Relaxed structures from a DFT study of Nb on W's site beside N on S's site in free-standing monolayer 2H-WS2

They can include metastable forms and reference structures, such as a clean host or a free molecule. Learned potentials proposed many of the starting structures, and made any amorphous part.

A slab (NNbS71W35, charge +2), relaxed in r2SCAN+rVV10:
108
Lattice="19.0199 0 0 -9.5099 16.4717 0 0 0 19" pbc="T T F"
S 15.72 1.747 7.767
S 12.613 1.825 7.923
S -1.557 4.626 7.914
S 14.253 4.624 7.934
S 4.708 15.512 7.932
S 7.921 15.515 7.929
S 6.325 1.836 8.011
S 9.477 1.829 7.972
S 0.011 1.862 7.963
S 3.162 1.861 8.02
S 1.625 4.595 7.997
S 4.789 4.581 7.987
S 7.939 4.587 7.985
S 11.09 4.598 7.973
S -3.178 7.3 8.01
S 0.013 7.328 8.008
S 6.366 7.341 7.985
S 9.529 7.342 7.997
S 12.69 7.344 8.012
S 3.193 7.35 7.985
S -1.599 10.045 8.026
S -4.755 10.056 8.037
S 1.575 10.062 7.999
S 4.764 10.082 7.98
S 7.947 10.081 7.999
S 11.109 10.079 8.025
S -6.343 12.81 8.039
S -3.193 12.801 8.03
S -0.03 12.794 7.998
S 3.146 12.793 7.972
S 6.344 12.801 7.975
S 9.525 12.819 8.018
S -7.912 15.548 7.996
S -1.618 15.547 8.001
S 1.54 15.537 7.959
S -4.778 15.565 8.036
W 17.187 2.725 9.321
W 14.235 2.751 9.448
W 9.492 -0.001 9.541
Nb 18.985 0.005 9.531
W 11.073 2.75 9.518
W 15.865 5.435 9.512
W 12.685 5.492 9.546
W 4.779 8.262 9.547
W 3.17 10.98 9.549
W 1.568 13.718 9.541
W 4.739 13.711 9.522
W 3.139 16.463 9.495
W 6.307 16.469 9.459
W 3.15 0.041 9.59
W 6.331 0.006 9.579
W 1.619 2.824 9.617
W 4.756 2.774 9.578
W 7.923 2.757 9.554
W 0.06 5.514 9.566
W 3.236 5.534 9.556
W 6.366 5.509 9.551
W 9.52 5.504 9.551
W -4.744 8.218 9.596
W -1.577 8.198 9.581
W 1.6 8.236 9.568
W 11.102 8.243 9.58
W 7.942 8.251 9.559
W -6.335 10.979 9.602
W -3.174 10.968 9.597
W -0.006 10.971 9.572
W 6.344 10.989 9.551
W 9.515 10.992 9.58
W -7.926 13.739 9.598
W -4.767 13.73 9.599
W -1.598 13.721 9.574
W 7.909 13.728 9.553
N -0.266 2.921 10.471
S 12.675 1.83 11.048
S 15.796 1.803 11.002
S 6.347 1.846 11.131
S 9.512 1.833 11.103
S 14.284 4.528 11.071
S 4.805 4.609 11.131
S 7.943 4.588 11.118
S 11.101 4.565 11.101
S 1.71 4.688 11.141
S -3.142 7.227 11.126
S 0.019 7.313 11.144
S 6.358 7.341 11.117
S 9.514 7.323 11.13
S 12.681 7.301 11.139
S 3.216 7.361 11.122
S -1.58 10.04 11.145
S 1.594 10.069 11.127
S 4.763 10.083 11.117
S 7.923 10.077 11.129
S -0.001 12.81 11.127
S 3.162 12.816 11.103
S 6.318 12.82 11.108
S 9.489 12.828 11.138
S -1.584 15.561 11.13
S 1.581 15.561 11.089
S 4.733 15.561 11.05
S 7.86 15.588 11.093
S 3.149 1.866 11.158
S -1.252 4.232 11.233
S -4.748 10.048 11.165
S 11.091 10.067 11.154
S -6.346 12.815 11.165
S -3.171 12.811 11.153
S -7.946 15.596 11.151
S -4.766 15.579 11.15

A slab (NNbS71W35, charge +2), relaxed in r2SCAN+rVV10:
108
Lattice="19.0199 0 0 -9.5099 16.4717 0 0 0 19" pbc="T T F"
S 7.741 15.47 7.741
S 15.812 1.872 7.921
S 6.285 12.745 7.928
S -7.809 15.542 7.916
S 4.679 15.542 7.936
S 6.383 1.837 8.004
S 9.53 1.833 7.999
S 12.671 1.844 7.984
S 0.017 1.896 7.991
S 3.212 1.867 8.028
S 1.618 4.545 8.044
S -1.609 4.581 7.993
S 4.778 4.608 8.01
S 7.955 4.593 8.005
S 11.114 4.593 8.014
S 14.266 4.596 8.023
S 3.163 7.301 8.032
S 6.353 7.33 8.006
S 9.535 7.332 8.017
S 12.694 7.334 8.043
S 1.556 10.033 8.022
S 4.729 10.031 7.99
S 7.939 10.052 7.99
S 11.12 10.068 8.031
S -6.354 12.811 8.033
S -3.192 12.806 8.047
S -0.031 12.788 8.019
S 3.125 12.778 7.976
S 9.542 12.781 7.951
S -1.589 15.548 8.02
S 1.553 15.542 7.986
S -4.728 15.567 8.031
S -3.176 7.319 8.054
S -0.008 7.279 8.057
S -1.606 10.045 8.051
S -4.763 10.07 8.06
Nb 9.363 16.268 9.306
W 17.395 2.735 9.476
W 6.323 10.959 9.532
W 4.73 13.707 9.504
W 7.893 13.684 9.452
W 11.061 13.769 9.53
W 3.145 16.466 9.532
W 6.306 16.467 9.45
W 3.23 0.044 9.585
W 6.358 0.014 9.589
W 9.513 0.001 9.567
W 14.263 2.74 9.554
W 4.839 2.788 9.577
W 7.964 2.758 9.566
W 11.108 2.752 9.566
W 0.015 5.424 9.602
W -3.165 5.48 9.607
W 3.192 5.479 9.604
W 6.37 5.509 9.573
W 9.53 5.502 9.578
W 12.686 5.496 9.595
W -4.755 8.238 9.622
W -1.59 8.214 9.618
W 1.581 8.213 9.6
W 4.759 8.227 9.576
W 7.938 8.242 9.57
W 11.102 8.245 9.599
W -6.348 10.998 9.618
W -3.182 10.98 9.619
W -0.011 10.965 9.595
W 3.154 10.961 9.56
W 9.512 10.989 9.561
W -1.594 13.723 9.593
W 1.568 13.714 9.558
W -4.776 13.751 9.603
W 1.672 2.731 9.656
N 0.917 1.003 10.495
S 7.852 15.511 11.009
S 9.536 1.832 11.133
S 12.688 1.811 11.115
S 15.893 1.783 11.056
S 6.408 1.852 11.143
S -1.57 4.476 11.125
S 14.264 4.549 11.147
S 7.953 4.585 11.137
S 11.103 4.572 11.146
S 6.359 7.335 11.139
S 9.512 7.329 11.149
S 4.753 10.066 11.122
S 7.915 10.083 11.117
S 0.001 12.807 11.146
S 3.172 12.808 11.104
S 6.326 12.805 11.06
S -6.403 12.882 11.148
S 9.468 12.86 11.078
S 1.589 15.548 11.119
S 4.751 15.55 11.054
S -1.57 15.562 11.147
S 3.357 1.889 11.167
S 1.606 4.535 11.184
S 4.813 4.606 11.154
S -3.17 7.303 11.182
S 0.004 7.273 11.165
S 3.183 7.318 11.157
S 12.676 7.319 11.173
S -4.767 10.077 11.186
S -1.585 10.057 11.174
S 1.586 10.056 11.15
S 11.074 10.083 11.159
S -3.185 12.826 11.168
S -4.739 15.579 11.163
S -8.003 15.99 11.259

A slab (NNbS71W35, charge +2, net moment 2 μB), relaxed in r2SCAN+rVV10:
108
Lattice="19.0199 0 0 -9.5099 16.4717 0 0 0 19" pbc="T T F"
S 7.77 15.457 7.772
S 12.661 1.843 7.945
S 15.8 1.836 7.881
S 4.672 15.524 7.922
S 6.384 1.847 7.989
S 9.522 1.839 7.966
S 0.026 1.88 7.997
S 3.237 1.879 8.036
S 1.626 4.52 8.047
S -1.58 4.609 7.952
S 4.776 4.609 8.018
S 7.95 4.608 7.992
S 11.108 4.602 7.985
S 14.261 4.602 7.98
S -3.175 7.332 8.018
S -0.001 7.283 8.038
S 3.166 7.291 8.036
S 6.352 7.337 8.011
S 9.526 7.35 8.01
S 12.686 7.354 8.018
S 1.563 10.026 8.013
S 4.729 10.03 7.999
S -4.775 10.086 8.039
S -1.604 10.052 8.026
S 7.936 10.07 8.007
S 11.107 10.091 8.037
S 6.297 12.747 7.954
S -6.366 12.839 8.041
S -3.195 12.81 8.024
S -0.033 12.784 7.993
S 3.129 12.772 7.969
S 9.525 12.809 7.999
S 1.55 15.533 7.954
S -7.877 15.554 7.986
S -4.74 15.58 8.004
S -1.589 15.553 7.989
W 17.364 2.745 9.423
Nb 9.239 16.338 9.431
W 9.518 0.002 9.534
W 12.642 0.002 9.501
W 14.265 2.733 9.505
W 7.97 2.767 9.546
W 11.1 2.752 9.53
W 1.556 13.71 9.536
W 4.724 13.702 9.508
W 7.873 13.704 9.503
W 6.27 16.458 9.451
W 3.268 0.04 9.616
W 6.365 0.015 9.565
W 4.86 2.791 9.585
W 0.014 5.426 9.583
W 3.183 5.473 9.611
W 6.369 5.513 9.572
W 9.536 5.509 9.561
W 12.688 5.51 9.558
W 15.85 5.482 9.555
W -4.751 8.244 9.594
W -1.59 8.223 9.59
W 1.575 8.208 9.594
W 4.758 8.221 9.582
W 7.937 8.254 9.576
W 11.097 8.252 9.589
W -6.346 11.017 9.613
W -3.185 10.981 9.594
W -0.009 10.963 9.575
W 3.149 10.964 9.558
W 6.312 10.957 9.552
W 9.507 10.999 9.584
W -1.591 13.73 9.564
W -4.763 13.764 9.588
W 11.059 13.777 9.568
W 1.69 2.704 9.652
N 1.297 0.748 10.256
S 15.877 1.797 11.035
S 4.709 15.553 11.046
S 6.434 1.847 11.131
S 9.542 1.833 11.103
S 12.69 1.823 11.076
S -1.581 4.469 11.09
S 7.964 4.589 11.124
S 11.113 4.571 11.113
S 14.266 4.55 11.099
S -3.168 7.294 11.145
S -0.009 7.274 11.147
S 6.36 7.334 11.143
S 9.517 7.33 11.142
S 12.684 7.322 11.146
S -1.588 10.058 11.149
S 1.576 10.053 11.14
S 4.736 10.061 11.13
S 7.911 10.084 11.135
S -3.173 12.825 11.142
S -0.008 12.809 11.123
S 3.154 12.811 11.097
S 6.298 12.798 11.085
S 9.462 12.862 11.116
S 7.763 15.517 11.093
S -1.557 15.566 11.118
S 1.582 15.55 11.089
S 3.397 1.912 11.212
S 1.581 4.516 11.177
S 4.816 4.612 11.158
S 3.173 7.313 11.16
S -4.761 10.079 11.166
S 11.085 10.085 11.16
S -6.372 12.884 11.157
S -4.691 15.576 11.167
S -7.929 15.8 11.228

A slab (NNbS71W35, charge +2), relaxed in r2SCAN+rVV10:
108
Lattice="19.0199 0 0 -9.5099 16.4717 0 0 0 19" pbc="T T F"
S 0.001 1.885 7.802
S 3.166 1.828 8.033
S 15.852 1.83 8.032
S -1.604 4.618 7.997
S 1.602 4.621 7.998
S 14.257 4.573 8.05
S -3.175 7.341 8.044
S 0.001 7.349 8.022
S 3.172 7.339 8.044
S -1.59 10.079 8.047
S 1.587 10.081 8.048
S -7.869 15.532 8.033
S -4.716 15.539 8.044
S 4.719 15.539 8.043
S 7.867 15.53 8.033
S 6.349 1.836 8.06
S 9.511 1.83 8.065
S 12.669 1.833 8.06
S 4.764 4.573 8.05
S 7.923 4.577 8.067
S 11.095 4.58 8.067
S 6.347 7.325 8.062
S 9.511 7.316 8.069
S 12.67 7.323 8.061
S -4.752 10.059 8.057
S 4.753 10.059 8.057
S 7.92 10.065 8.065
S 11.097 10.067 8.066
S -6.326 12.794 8.06
S -3.156 12.811 8.056
S 0.001 12.81 8.054
S 3.153 12.808 8.055
S 6.323 12.797 8.06
S 9.512 12.808 8.062
S -1.579 15.558 8.06
S 1.577 15.56 8.059
W -1.504 2.761 9.52
W 1.502 2.764 9.519
W 6.346 0.006 9.621
W 9.508 -0.001 9.629
W 12.674 0.002 9.621
Nb 0.001 0.079 9.568
W 4.732 2.733 9.606
W 7.93 2.746 9.631
W 11.092 2.75 9.63
W 14.285 2.733 9.605
W -3.17 5.501 9.593
W -0.003 5.502 9.563
W 3.172 5.499 9.594
W 6.333 5.497 9.625
W 9.508 5.486 9.634
W 12.687 5.493 9.624
W -1.579 8.245 9.604
W 1.58 8.249 9.604
W 4.75 8.232 9.622
W 7.929 8.236 9.632
W 11.092 8.239 9.632
W 14.264 8.231 9.621
W -6.327 10.973 9.626
W -3.169 10.984 9.621
W -0.003 10.979 9.617
W 3.171 10.98 9.621
W 6.328 10.975 9.626
W 9.507 10.982 9.627
W -7.909 13.726 9.612
W -4.742 13.718 9.62
W -1.574 13.725 9.624
W 1.575 13.729 9.624
W 4.737 13.718 9.619
W 7.909 13.725 9.612
W -6.3 16.456 9.598
W 6.302 16.459 9.598
N 0.002 1.864 10.479
S 3.088 1.833 11.125
S 15.93 1.836 11.127
S -1.561 4.561 11.124
S 1.559 4.564 11.123
S 6.326 1.836 11.183
S 9.511 1.828 11.197
S 12.692 1.833 11.182
S 4.734 4.567 11.17
S 7.914 4.577 11.195
S 11.105 4.579 11.195
S 14.287 4.567 11.169
S -3.155 7.321 11.172
S 0 7.31 11.158
S 3.153 7.319 11.172
S 6.336 7.323 11.192
S 9.511 7.317 11.198
S 12.681 7.32 11.193
S -4.746 10.057 11.191
S -1.586 10.064 11.182
S 1.583 10.066 11.182
S 4.747 10.057 11.191
S 7.918 10.07 11.194
S 11.099 10.072 11.193
S -6.33 12.806 11.182
S -3.159 12.811 11.189
S 0.001 12.803 11.19
S 3.156 12.808 11.189
S 6.327 12.809 11.181
S 9.511 12.823 11.176
S -4.736 15.549 11.182
S 4.738 15.55 11.182
S -7.888 15.57 11.153
S -1.586 15.557 11.191
S 1.585 15.559 11.191
S 7.886 15.568 11.152

A slab (NNbS71W35), relaxed in r2SCAN+rVV10:
108
Lattice="19.0199 0 0 -9.5099 16.4717 0 0 0 19" pbc="T T F"
S 0 1.887 7.803
S 3.178 1.825 8.034
S 15.842 1.825 8.035
S -1.597 4.613 8.012
S 1.597 4.612 8.012
S 0 7.354 8.03
S -7.873 15.526 8.035
S -4.718 15.543 8.048
S 4.718 15.543 8.049
S 7.873 15.526 8.036
S 6.348 1.83 8.063
S 9.51 1.834 8.07
S 12.673 1.83 8.063
S 4.76 4.578 8.054
S 7.927 4.577 8.07
S 11.093 4.577 8.07
S 14.26 4.578 8.054
S -3.175 7.337 8.05
S 3.175 7.337 8.05
S 6.343 7.321 8.068
S 9.51 7.32 8.073
S 12.677 7.321 8.068
S -4.752 10.063 8.064
S -1.585 10.077 8.056
S 1.585 10.076 8.056
S 4.752 10.063 8.064
S 7.925 10.064 8.071
S 11.095 10.064 8.071
S -6.319 12.793 8.063
S -3.157 12.806 8.061
S 0 12.813 8.062
S 3.158 12.806 8.061
S 6.319 12.793 8.064
S 9.51 12.815 8.067
S -1.573 15.555 8.063
S 1.574 15.555 8.063
W -1.506 2.742 9.524
W 1.507 2.742 9.524
W 9.51 0.001 9.631
Nb 0 0.084 9.567
W 4.74 2.74 9.607
W 7.923 2.747 9.631
W 11.097 2.746 9.632
W 14.28 2.74 9.607
W -3.166 5.501 9.599
W 0 5.512 9.572
W 3.166 5.5 9.599
W 6.335 5.488 9.627
W 9.51 5.49 9.635
W 12.684 5.489 9.627
W -4.752 8.236 9.626
W -1.582 8.243 9.611
W 1.582 8.243 9.611
W 4.752 8.236 9.626
W 7.924 8.236 9.634
W 11.096 8.236 9.634
W -6.332 10.973 9.63
W -3.166 10.98 9.626
W 0 10.984 9.623
W 3.166 10.98 9.626
W 6.332 10.973 9.63
W 9.51 10.988 9.63
W -7.901 13.721 9.614
W -4.738 13.721 9.622
W -1.58 13.726 9.627
W 1.58 13.725 9.628
W 4.738 13.721 9.622
W 7.902 13.721 9.614
W -6.309 16.462 9.596
W -3.158 16.469 9.622
W 3.158 16.469 9.623
W 6.309 16.462 9.597
N 0 1.875 10.485
S 3.102 1.831 11.127
S 15.918 1.831 11.128
S -1.556 4.554 11.123
S 1.556 4.554 11.122
S -7.891 15.567 11.149
S 7.892 15.567 11.15
S 6.324 1.831 11.181
S 9.51 1.832 11.195
S 12.696 1.831 11.182
S 4.733 4.57 11.172
S 7.919 4.575 11.194
S 11.101 4.575 11.195
S 14.287 4.57 11.172
S -3.158 7.318 11.177
S 0 7.317 11.165
S 3.158 7.317 11.177
S 6.334 7.317 11.192
S 9.51 7.321 11.197
S 12.686 7.318 11.192
S -4.747 10.061 11.192
S -1.581 10.063 11.185
S 1.581 10.063 11.185
S 4.747 10.061 11.192
S 7.924 10.069 11.194
S 11.096 10.069 11.194
S -6.323 12.806 11.183
S -3.162 12.808 11.19
S 0 12.809 11.191
S 3.162 12.808 11.191
S 6.323 12.806 11.183
S 9.51 12.831 11.176
S -4.738 15.556 11.179
S -1.581 15.556 11.192
S 1.581 15.556 11.192
S 4.738 15.555 11.179

A slab (NNbS71W35, net moment 2 μB), relaxed in r2SCAN+rVV10:
108
Lattice="19.0199 0 0 -9.5099 16.4717 0 0 0 19" pbc="T T F"
S 0.002 1.88 7.807
S 3.166 1.83 8.028
S 15.85 1.835 8.021
S -1.6 4.606 7.996
S 1.599 4.611 7.994
S 4.764 4.577 8.046
S 14.257 4.577 8.047
S -3.175 7.334 8.043
S 0 7.344 8.026
S 3.174 7.332 8.044
S 1.586 10.076 8.049
S -7.881 15.531 8.014
S -4.726 15.544 8.037
S 4.73 15.547 8.039
S 7.879 15.527 8.008
S 6.343 1.834 8.055
S 9.511 1.832 8.064
S 12.675 1.832 8.053
S 7.926 4.576 8.066
S 11.093 4.577 8.065
S 6.344 7.323 8.062
S 9.511 7.318 8.068
S 12.675 7.322 8.062
S -4.753 10.062 8.058
S -1.587 10.075 8.05
S 4.754 10.063 8.058
S 7.923 10.062 8.063
S 11.096 10.063 8.065
S -6.33 12.797 8.055
S -3.163 12.81 8.056
S 0 12.812 8.055
S 3.16 12.808 8.053
S 6.329 12.798 8.054
S 9.512 12.805 8.053
S -1.58 15.557 8.059
S 1.578 15.558 8.057
Nb -0.005 0.083 9.549
W -1.509 2.747 9.517
W 1.501 2.757 9.519
W 6.341 0.003 9.616
W 9.509 0.001 9.624
W 12.677 0.002 9.614
W 4.738 2.742 9.601
W 7.923 2.744 9.626
W 11.098 2.745 9.625
W 14.281 2.741 9.599
W -3.166 5.494 9.593
W 0.001 5.495 9.563
W 3.167 5.492 9.593
W 6.335 5.492 9.622
W 9.51 5.488 9.631
W 12.684 5.491 9.621
W -4.752 8.233 9.62
W -1.583 8.239 9.604
W 1.582 8.241 9.604
W 4.751 8.233 9.62
W 7.925 8.235 9.629
W 11.095 8.235 9.629
W -6.332 10.976 9.624
W -3.169 10.981 9.62
W -0.001 10.981 9.616
W 3.168 10.981 9.619
W 6.334 10.976 9.622
W 9.508 10.983 9.623
W -7.918 13.722 9.606
W -4.748 13.726 9.615
W -1.58 13.725 9.621
W 1.582 13.727 9.62
W 4.744 13.724 9.613
W 7.919 13.725 9.604
W -6.314 16.455 9.589
W 6.326 16.463 9.585
N 0.007 1.87 10.515
S 3.088 1.834 11.12
S 15.93 1.837 11.122
S -1.556 4.544 11.125
S 1.556 4.551 11.129
S 6.319 1.834 11.178
S 9.511 1.83 11.189
S 12.7 1.831 11.177
S 4.735 4.568 11.168
S 7.917 4.574 11.189
S 11.102 4.575 11.189
S 14.286 4.567 11.166
S -3.157 7.312 11.171
S 0 7.305 11.154
S 3.156 7.312 11.17
S 6.334 7.319 11.188
S 9.511 7.319 11.193
S 12.685 7.318 11.188
S -4.748 10.061 11.187
S -1.583 10.06 11.178
S 1.582 10.062 11.178
S 4.749 10.062 11.185
S 7.921 10.069 11.188
S 11.096 10.07 11.188
S -6.337 12.813 11.178
S -3.167 12.812 11.183
S 0.001 12.808 11.184
S 3.166 12.811 11.183
S 6.336 12.815 11.175
S 9.511 12.825 11.172
S -7.907 15.577 11.155
S -4.749 15.557 11.176
S -1.588 15.558 11.184
S 1.588 15.559 11.183
S 4.755 15.561 11.169
S 7.904 15.573 11.155

A slab (NNbS71W35, charge +1, net moment 1 μB), relaxed in r2SCAN+rVV10:
108
Lattice="19.0199 0 0 -9.5099 16.4717 0 0 0 19" pbc="T T F"
S 0 1.886 7.802
S 3.171 1.826 8.034
S 15.846 1.828 8.034
S -1.601 4.615 8.004
S 1.599 4.617 8.004
S -3.175 7.339 8.047
S 3.174 7.339 8.046
S 0 7.352 8.026
S -7.871 15.529 8.034
S -4.717 15.541 8.045
S 4.718 15.541 8.047
S 7.869 15.528 8.034
S 6.349 1.833 8.061
S 9.511 1.832 8.068
S 12.671 1.832 8.062
S 4.762 4.575 8.051
S 7.925 4.577 8.068
S 11.094 4.578 8.068
S 14.258 4.575 8.052
S 6.346 7.323 8.064
S 9.511 7.318 8.071
S 12.674 7.322 8.065
S -4.752 10.061 8.06
S -1.587 10.078 8.051
S 1.586 10.079 8.051
S 4.753 10.062 8.06
S 7.923 10.064 8.068
S 11.096 10.066 8.068
S -6.322 12.794 8.062
S -3.157 12.808 8.058
S 0 12.812 8.058
S 3.155 12.807 8.058
S 6.321 12.795 8.063
S 9.511 12.811 8.065
S -1.576 15.557 8.061
S 1.576 15.558 8.061
W -1.506 2.751 9.521
W 1.504 2.755 9.521
W 6.349 0.002 9.621
W 9.509 0 9.63
W 12.671 0 9.622
Nb -0.001 0.082 9.568
W 4.737 2.737 9.605
W 7.926 2.747 9.63
W 11.095 2.748 9.631
W 14.281 2.737 9.606
W -3.168 5.501 9.596
W -0.001 5.507 9.567
W 3.169 5.5 9.595
W 6.334 5.492 9.625
W 9.509 5.488 9.634
W 12.685 5.491 9.626
W -4.753 8.234 9.624
W -1.581 8.244 9.607
W 1.581 8.245 9.607
W 4.752 8.234 9.623
W 7.926 8.236 9.633
W 11.094 8.237 9.633
W -6.33 10.973 9.628
W -3.168 10.981 9.623
W -0.001 10.982 9.62
W 3.168 10.98 9.623
W 6.33 10.974 9.628
W 9.509 10.985 9.629
W -7.906 13.724 9.613
W -4.74 13.72 9.62
W -1.577 13.726 9.625
W 1.578 13.727 9.626
W 4.737 13.72 9.621
W 7.906 13.723 9.613
W -6.304 16.458 9.597
W 6.306 16.46 9.598
N 0.003 1.87 10.482
S 3.095 1.832 11.125
S 15.924 1.834 11.127
S -1.558 4.557 11.123
S 1.558 4.56 11.122
S 6.325 1.833 11.181
S 9.51 1.83 11.196
S 12.694 1.832 11.182
S 4.733 4.569 11.17
S 7.916 4.576 11.194
S 11.102 4.577 11.195
S 14.287 4.569 11.171
S -3.156 7.319 11.174
S 0 7.314 11.16
S 3.156 7.318 11.173
S 6.335 7.32 11.191
S 9.51 7.319 11.198
S 12.684 7.319 11.192
S -4.746 10.059 11.191
S -1.583 10.063 11.183
S 1.582 10.064 11.183
S 4.747 10.059 11.191
S 7.921 10.069 11.194
S 11.097 10.071 11.193
S -6.326 12.807 11.182
S -3.16 12.809 11.189
S 0 12.806 11.19
S 3.159 12.808 11.19
S 6.325 12.808 11.182
S 9.511 12.827 11.177
S -7.889 15.569 11.151
S -4.736 15.552 11.181
S -1.584 15.556 11.191
S 1.583 15.557 11.192
S 4.738 15.553 11.181
S 7.889 15.567 11.152

A slab (NNbS71W35), relaxed in HSE06:
108
Lattice="18.9535 0 0 -9.4768 16.4142 0 0 0 19" pbc="T T F"
S 0.002 1.88 7.81
S 3.168 1.817 8.038
S 15.786 1.817 8.033
S -1.591 4.596 8.011
S 1.592 4.597 8.014
S -3.164 7.31 8.05
S 0 7.328 8.03
S -7.842 15.473 8.039
S -4.699 15.489 8.049
S 4.699 15.488 8.046
S 7.844 15.473 8.037
S 6.325 1.825 8.066
S 9.476 1.828 8.071
S 12.628 1.825 8.062
S 4.743 4.562 8.057
S 7.899 4.561 8.073
S 11.053 4.561 8.071
S 14.21 4.563 8.053
S 3.164 7.311 8.052
S 6.321 7.295 8.07
S 9.476 7.294 8.075
S 12.632 7.296 8.069
S -4.735 10.027 8.064
S -1.579 10.041 8.056
S 1.579 10.04 8.056
S 4.735 10.027 8.064
S 7.898 10.028 8.071
S 11.055 10.029 8.071
S -6.296 12.748 8.063
S 6.296 12.748 8.062
S -3.146 12.761 8.061
S 0 12.768 8.061
S 3.146 12.761 8.06
S 9.477 12.77 8.064
S -1.568 15.502 8.064
S 1.567 15.501 8.062
W -1.502 2.732 9.519
W 1.502 2.733 9.523
W 9.477 0.002 9.627
Nb 0 0.083 9.566
W 4.723 2.732 9.607
W 7.896 2.738 9.63
W 11.058 2.737 9.628
W 14.231 2.732 9.601
W -3.156 5.48 9.594
W -0.001 5.493 9.568
W 3.156 5.481 9.597
W 6.313 5.469 9.626
W 9.477 5.472 9.633
W 12.64 5.469 9.623
W -4.735 8.206 9.621
W -1.577 8.213 9.606
W 1.577 8.213 9.607
W 4.735 8.207 9.623
W 7.897 8.207 9.631
W 11.056 8.207 9.631
W -6.31 10.934 9.625
W -3.155 10.941 9.621
W 0 10.945 9.618
W 3.155 10.941 9.621
W 6.31 10.934 9.624
W 9.476 10.95 9.625
W -7.874 13.673 9.609
W -4.721 13.673 9.617
W -1.574 13.677 9.623
W 1.574 13.678 9.622
W 4.721 13.673 9.615
W 7.874 13.673 9.607
W -6.283 16.404 9.594
W -3.145 16.412 9.62
W 3.146 16.412 9.616
W 6.283 16.404 9.591
N 0 1.861 10.474
S 3.093 1.822 11.122
S 15.861 1.822 11.118
S -1.552 4.538 11.114
S 1.55 4.541 11.116
S -7.859 15.51 11.139
S 7.858 15.51 11.136
S 6.303 1.824 11.175
S 9.478 1.826 11.187
S 12.653 1.824 11.172
S 4.716 4.555 11.167
S 7.892 4.56 11.188
S 11.063 4.559 11.187
S 14.237 4.554 11.163
S -3.147 7.29 11.167
S -0.001 7.291 11.156
S 3.147 7.292 11.169
S 6.312 7.293 11.185
S 9.477 7.296 11.19
S 12.642 7.292 11.183
S -4.731 10.025 11.183
S -1.576 10.027 11.175
S 1.575 10.027 11.176
S 4.731 10.027 11.183
S 7.896 10.035 11.185
S 11.057 10.035 11.184
S -6.301 12.761 11.173
S -3.15 12.762 11.181
S 0 12.764 11.182
S 3.151 12.763 11.18
S 6.301 12.762 11.172
S 9.476 12.787 11.167
S -4.719 15.499 11.171
S -1.574 15.501 11.184
S 1.576 15.501 11.182
S 4.72 15.5 11.168

A slab (NNbS71W35, net moment 2 μB), relaxed in HSE06:
108
Lattice="18.9535 0 0 -9.4768 16.4142 0 0 0 19" pbc="T T F"
S 0.001 1.873 7.817
S 3.154 1.825 8.028
S 15.799 1.826 8.028
S -1.595 4.594 7.991
S 1.594 4.595 7.99
S 4.747 4.561 8.044
S 14.207 4.561 8.046
S -3.165 7.307 8.042
S 0 7.319 8.024
S 3.165 7.307 8.042
S -1.581 10.04 8.048
S 1.581 10.041 8.048
S -7.852 15.478 8.015
S -4.709 15.49 8.035
S 4.71 15.491 8.038
S 7.85 15.477 8.013
S 6.321 1.827 8.053
S 9.477 1.826 8.063
S 12.633 1.827 8.054
S 7.899 4.56 8.064
S 11.055 4.56 8.064
S 6.323 7.296 8.06
S 9.477 7.292 8.066
S 12.631 7.296 8.06
S -4.737 10.028 8.055
S 4.738 10.028 8.056
S 7.896 10.027 8.063
S 11.057 10.027 8.063
S -6.31 12.754 8.055
S -3.151 12.764 8.053
S 0 12.768 8.054
S 3.151 12.764 8.054
S 6.31 12.755 8.056
S 9.477 12.76 8.05
S -1.573 15.504 8.058
S 1.574 15.504 8.058
Nb -0.003 0.078 9.549
W -1.504 2.753 9.514
W 1.503 2.755 9.514
W 6.32 0.003 9.61
W 9.477 0.002 9.619
W 12.634 0.003 9.611
W 4.722 2.734 9.596
W 7.895 2.735 9.62
W 11.059 2.735 9.62
W 14.232 2.733 9.597
W -3.155 5.473 9.587
W 0.001 5.475 9.556
W 3.156 5.473 9.586
W 6.314 5.472 9.615
W 9.477 5.47 9.625
W 12.64 5.472 9.616
W -4.736 8.205 9.613
W -1.579 8.212 9.597
W 1.579 8.212 9.597
W 4.736 8.205 9.613
W 7.898 8.206 9.623
W 11.056 8.206 9.623
W -6.311 10.938 9.617
W -3.158 10.942 9.613
W 0 10.943 9.61
W 3.158 10.942 9.613
W 6.311 10.937 9.617
W 9.476 10.945 9.617
W -7.896 13.675 9.6
W -4.73 13.678 9.609
W -1.575 13.677 9.615
W 1.576 13.678 9.615
W 4.729 13.677 9.609
W 7.897 13.677 9.601
W -6.29 16.394 9.584
W 6.295 16.396 9.585
N 0.004 1.85 10.5
S 3.079 1.828 11.109
S 15.876 1.829 11.111
S -1.55 4.536 11.119
S 1.551 4.537 11.12
S 0 7.28 11.141
S -7.875 15.52 11.147
S 7.875 15.519 11.149
S 6.298 1.827 11.168
S 9.477 1.824 11.179
S 12.656 1.827 11.169
S 4.719 4.553 11.157
S 7.89 4.558 11.178
S 11.063 4.559 11.179
S 14.236 4.553 11.158
S -3.146 7.287 11.159
S 3.147 7.287 11.158
S 6.312 7.293 11.176
S 9.477 7.294 11.183
S 12.642 7.293 11.177
S -4.732 10.027 11.175
S -1.577 10.026 11.166
S 1.577 10.026 11.166
S 4.733 10.026 11.175
S 7.895 10.033 11.177
S 11.058 10.034 11.177
S -6.316 12.769 11.165
S -3.156 12.766 11.172
S 0 12.763 11.174
S 3.155 12.765 11.173
S 6.316 12.769 11.165
S 9.477 12.778 11.165
S -4.731 15.502 11.166
S -1.581 15.504 11.173
S 1.581 15.504 11.173
S 4.733 15.503 11.165
